Relaxed structures: Cmcm TiSi2(010) on Fdd2 Sr3P4(110)

10 cells of TiSi2(010) on 2 of Sr3P4(110), with [301] along [1-10]; the film is strained by +3.8% and +0.7% in the plane and −0.9% along its normal. The learned potential PET-MAD placed the film on the substrate, for up to three pairs of terminations. DFT then relaxed up to 6 Å on each side of the interface, with the rest of the substrate held and the rest of the film rigid, and the same atoms of each slab alone.

The strained slab of Cmcm TiSi2(010) alone (80 Si and 40 Ti atoms), relaxed in r2SCAN+rVV10:
120
Lattice="0 11.2349 0 -11.6741 0 0 0 0 25.6" pbc="T T F"
Si -6.946 0.774 7.144
Si -3.443 1.898 7.144
Si -11.615 3.02 7.143
Si -8.113 4.145 7.142
Si -4.609 5.268 7.144
Si -1.107 6.391 7.143
Si -9.281 7.515 7.144
Si -5.777 8.637 7.143
Si -2.276 9.763 7.143
Si -10.447 10.885 7.144
Si -1.109 0.775 7.211
Si -9.281 1.899 7.211
Si -5.778 3.024 7.212
Si -2.275 4.144 7.211
Si -10.447 5.266 7.211
Si -6.945 6.391 7.211
Si -3.443 7.515 7.211
Si -11.614 8.64 7.211
Si -8.113 9.76 7.212
Si -4.61 10.885 7.211
Ti -2.859 0.212 9.245
Ti -11.031 1.336 9.245
Ti -7.529 2.459 9.245
Ti -4.027 3.583 9.245
Ti -0.524 4.706 9.245
Ti -8.696 5.83 9.245
Ti -5.194 6.953 9.245
Ti -1.692 8.077 9.244
Ti -9.864 9.2 9.246
Ti -6.362 10.323 9.244
Si -8.696 0.212 9.706
Si -5.194 1.336 9.706
Si -1.692 2.459 9.706
Si -9.864 3.583 9.706
Si -6.361 4.706 9.706
Si -2.859 5.83 9.706
Si -11.031 6.953 9.706
Si -7.529 8.076 9.706
Si -4.027 9.2 9.706
Si -0.524 10.324 9.706
Si -6.945 0.774 11.322
Si -3.443 1.898 11.322
Si -11.615 3.021 11.322
Si -8.113 4.144 11.322
Si -4.61 5.268 11.322
Si -1.108 6.391 11.322
Si -9.28 7.515 11.322
Si -5.778 8.639 11.322
Si -2.275 9.762 11.322
Si -10.447 10.885 11.322
Ti -1.108 0.774 11.929
Ti -9.28 1.898 11.929
Ti -5.778 3.021 11.929
Ti -2.275 4.144 11.929
Ti -10.447 5.268 11.929
Ti -6.945 6.391 11.929
Ti -3.443 7.515 11.929
Ti -11.615 8.638 11.929
Ti -8.113 9.762 11.929
Ti -4.61 10.885 11.929
Si -8.695 0.213 13.917
Si -2.861 0.212 13.893
Si -11.033 1.336 13.893
Si -5.193 1.337 13.917
Si -7.531 2.459 13.893
Si -1.691 2.46 13.917
Si -9.863 3.584 13.917
Si -4.029 3.583 13.893
Si -6.36 4.707 13.917
Si -0.526 4.706 13.893
Si -8.698 5.83 13.893
Si -2.858 5.831 13.917
Si -11.03 6.954 13.917
Si -5.196 6.953 13.893
Si -7.528 8.078 13.917
Si -1.694 8.077 13.893
Si -9.866 9.2 13.893
Si -4.026 9.201 13.917
Si -6.364 10.324 13.893
Si -0.523 10.325 13.917
Ti -6.943 0.771 15.86
Ti -3.441 1.895 15.86
Ti -11.613 3.018 15.86
Ti -8.11 4.142 15.86
Ti -4.608 5.265 15.86
Ti -1.106 6.389 15.86
Ti -9.278 7.512 15.86
Ti -5.776 8.636 15.86
Ti -2.273 9.759 15.86
Ti -10.445 10.883 15.86
Si -1.107 0.771 16.473
Si -9.279 1.895 16.473
Si -5.777 3.018 16.473
Si -2.275 4.141 16.473
Si -10.446 5.265 16.473
Si -6.944 6.388 16.473
Si -3.442 7.512 16.473
Si -11.614 8.635 16.473
Si -8.112 9.759 16.473
Si -4.609 10.882 16.473
Si -2.856 0.209 18.183
Si -11.028 1.333 18.183
Si -7.526 2.456 18.183
Si -4.023 3.579 18.183
Si -0.521 4.703 18.183
Si -8.693 5.826 18.183
Si -5.191 6.95 18.183
Si -1.689 8.073 18.183
Si -9.861 9.197 18.183
Si -6.358 10.32 18.183
Ti -8.694 0.209 18.36
Ti -5.191 1.332 18.36
Ti -1.689 2.456 18.36
Ti -9.861 3.579 18.36
Ti -6.359 4.703 18.36
Ti -2.857 5.826 18.36
Ti -11.028 6.95 18.36
Ti -7.526 8.073 18.36
Ti -4.024 9.197 18.36
Ti -0.522 10.32 18.36
